Relaxed structures: Ti4AlC3

The amount of B in Ti4AlC3 was varied, by putting it in place of one C atom (site 1 of 2) in cells of 48 and 16 atoms. In each cell the atoms and the lattice relaxed.

Ti4AlC3 (P63/mmc), relaxed in r2SCAN:
{"group": "P6_3/mmc", "cell": {"a": 3.073, "c": 23.573}, "sites": [["Al", "2c", "1/3", "2/3", 0.25], ["C", "2a", 0, 0, 0], ["C", "4f", "1/3", "2/3", 0.6081], ["Ti", "4e", 0, 0, 0.153], ["Ti", "4f", "1/3", "2/3", 0.0509]]}

Ti4AlC3 (P63/mmc), relaxed in PBEsol:
{"group": "P6_3/mmc", "cell": {"a": 3.054, "c": 23.39}, "sites": [["Al", "2c", "1/3", "2/3", 0.25], ["C", "2a", 0, 0, 0], ["C", "4f", "1/3", "2/3", 0.6077], ["Ti", "4e", 0, 0, 0.1528], ["Ti", "4f", "1/3", "2/3", 0.0509]]}

Ti4AlC3 (P63/mmc), relaxed in r2SCAN+D3(BJ):
{"group": "P6_3/mmc", "cell": {"a": 3.059, "c": 23.44}, "sites": [["Al", "2c", "1/3", "2/3", 0.25], ["C", "2a", 0, 0, 0], ["C", "4f", "1/3", "2/3", 0.6082], ["Ti", "4e", 0, 0, 0.1534], ["Ti", "4f", "1/3", "2/3", 0.051]]}

Ti4AlC3 (P63/mmc), relaxed in HSE06:
{"group": "P6_3/mmc", "cell": {"a": 3.059, "c": 23.456}, "sites": [["Al", "2c", "1/3", "2/3", 0.25], ["C", "2a", 0, 0, 0], ["C", "4f", "1/3", "2/3", 0.608], ["Ti", "4e", 0, 0, 0.1528], ["Ti", "4f", "1/3", "2/3", 0.0508]]}

B substituting for C (site 1 of 2) in Ti4AlC3 (P63/mmc), 5.56% B, relaxed in r2SCAN:
{"group": "P-31m", "cell": {"a": 5.333, "c": 23.612}, "sites": [["Al", "6k", 0, 0.3322, 0.2507], ["B", "1a", 0, 0, 0], ["C", "1b", 0, 0, 0.5], ["C", "2c", "1/3", "2/3", 0], ["C", "2d", "1/3", "2/3", 0.5], ["C", "6k", 0, 0.3334, 0.6078], ["C", "6k", 0, 0.3339, 0.891], ["Ti", "2e", 0, 0, 0.1531], ["Ti", "2e", 0, 0, 0.3475], ["Ti", "4h", "1/3", "2/3", 0.154], ["Ti", "4h", "1/3", "2/3", 0.3474], ["Ti", "6k", 0, 0.3334, 0.4492], ["Ti", "6k", 0, 0.3398, 0.0519]]}

B substituting for C (site 1 of 2) in Ti4AlC3 (P63/mmc), 5.56% B, relaxed in PBEsol:
{"group": "P-31m", "cell": {"a": 5.299, "c": 23.426}, "sites": [["Al", "6k", 0, 0.3324, 0.2507], ["B", "1a", 0, 0, 0], ["C", "1b", 0, 0, 0.5], ["C", "2c", "1/3", "2/3", 0], ["C", "2d", "1/3", "2/3", 0.5], ["C", "6k", 0, 0.3334, 0.6075], ["C", "6k", 0, 0.3337, 0.8915], ["Ti", "2e", 0, 0, 0.153], ["Ti", "2e", 0, 0, 0.3477], ["Ti", "4h", "1/3", "2/3", 0.1539], ["Ti", "4h", "1/3", "2/3", 0.3476], ["Ti", "6k", 0, 0.3334, 0.4492], ["Ti", "6k", 0, 0.3404, 0.052]]}

B substituting for C (site 1 of 2) in Ti4AlC3 (P63/mmc), 5.56% B, relaxed in r2SCAN+D3(BJ):
{"group": "P-31m", "cell": {"a": 5.308, "c": 23.481}, "sites": [["Al", "6k", 0, 0.3322, 0.2507], ["B", "1a", 0, 0, 0], ["C", "1b", 0, 0, 0.5], ["C", "2c", "1/3", "2/3", 0], ["C", "2d", "1/3", "2/3", 0.5], ["C", "6k", 0, 0.3334, 0.6079], ["C", "6k", 0, 0.3339, 0.8909], ["Ti", "2e", 0, 0, 0.1535], ["Ti", "2e", 0, 0, 0.3471], ["Ti", "4h", "1/3", "2/3", 0.1544], ["Ti", "4h", "1/3", "2/3", 0.347], ["Ti", "6k", 0, 0.3334, 0.4491], ["Ti", "6k", 0, 0.3397, 0.052]]}

B substituting for C (site 1 of 2) in Ti4AlC3 (P63/mmc), 5.56% B, relaxed in HSE06:
{"group": "P-31m", "cell": {"a": 5.309, "c": 23.504}, "sites": [["Al", "6k", 0, 0.3323, 0.2508], ["B", "1a", 0, 0, 0], ["C", "1b", 0, 0, 0.5], ["C", "2c", "1/3", "2/3", 0], ["C", "2d", "1/3", "2/3", 0.5], ["C", "6k", 0, 0.3334, 0.6077], ["C", "6k", 0, 0.3339, 0.8911], ["Ti", "2e", 0, 0, 0.153], ["Ti", "2e", 0, 0, 0.3477], ["Ti", "4h", "1/3", "2/3", 0.1538], ["Ti", "4h", "1/3", "2/3", 0.3476], ["Ti", "6k", 0, 0.3334, 0.4494], ["Ti", "6k", 0, 0.3396, 0.0517]]}

B substituting for C (site 1 of 2) in Ti4AlC3 (P63/mmc), 16.7% B, relaxed in r2SCAN:
16
Lattice="3.0789 0 0 -1.5395 2.6664 0 0 0 23.8206" pbc="T T T"
B 0 0 0
Ti 0 1.778 1.356
C 1.539 0.889 2.66
Ti 0 0 3.742
Al 0 1.778 6.025
Ti 0 0 8.309
C 1.539 0.889 9.365
Ti 0 1.778 10.712
C 0 0 11.91
Ti 1.539 0.889 13.108
C 0 1.778 14.456
Ti 0 0 15.512
Al 1.539 0.889 17.795
Ti 0 0 20.079
C 0 1.778 21.161
Ti 1.539 0.889 22.465

B substituting for C (site 1 of 2) in Ti4AlC3 (P63/mmc), 16.7% B, relaxed in PBEsol:
16
Lattice="3.0576 0 0 -1.5288 2.6479 0 0 0 23.6475" pbc="T T T"
B 0 0 0
Ti 0 1.765 1.357
C 1.529 0.883 2.633
Ti 0 0 3.719
Al 0 1.765 5.984
Ti 0 0 8.254
C 1.529 0.883 9.306
Ti 0 1.765 10.636
C 0 0 11.824
Ti 1.529 0.883 13.012
C 0 1.765 14.342
Ti 0 0 15.393
Al 1.529 0.883 17.663
Ti 0 0 19.929
C 0 1.765 21.014
Ti 1.529 0.883 22.29

B substituting for C (site 1 of 2) in Ti4AlC3 (P63/mmc), 16.7% B, relaxed in r2SCAN+D3(BJ):
16
Lattice="3.0635 0 0 -1.5318 2.6531 0 0 0 23.6903" pbc="T T T"
B 0 0 0
Ti 0 1.769 1.352
C 1.532 0.884 2.648
Ti 0 0 3.733
Al 0 1.769 5.993
Ti 0 0 8.252
C 1.532 0.884 9.31
Ti 0 1.769 10.65
C 0 0 11.845
Ti 1.532 0.884 13.04
C 0 1.769 14.38
Ti 0 0 15.438
Al 1.532 0.884 17.698
Ti 0 0 19.958
C 0 1.769 21.042
Ti 1.532 0.884 22.338

B substituting for C (site 1 of 2) in Ti4AlC3 (P63/mmc), 16.7% B, relaxed in HSE06:
16
Lattice="3.066 0 0 -1.533 2.6553 0 0 0 23.696" pbc="T T T"
B 0 0 0
Ti 0 1.77 1.341
C 1.533 0.885 2.645
Ti 0 0 3.715
Al 0 1.77 5.994
Ti 0 0 8.268
C 1.533 0.885 9.316
Ti 0 1.77 10.659
C 0 0 11.848
Ti 1.533 0.885 13.037
C 0 1.77 14.38
Ti 0 0 15.428
Al 1.533 0.885 17.702
Ti 0 0 19.981
C 0 1.77 21.051
Ti 1.533 0.885 22.355
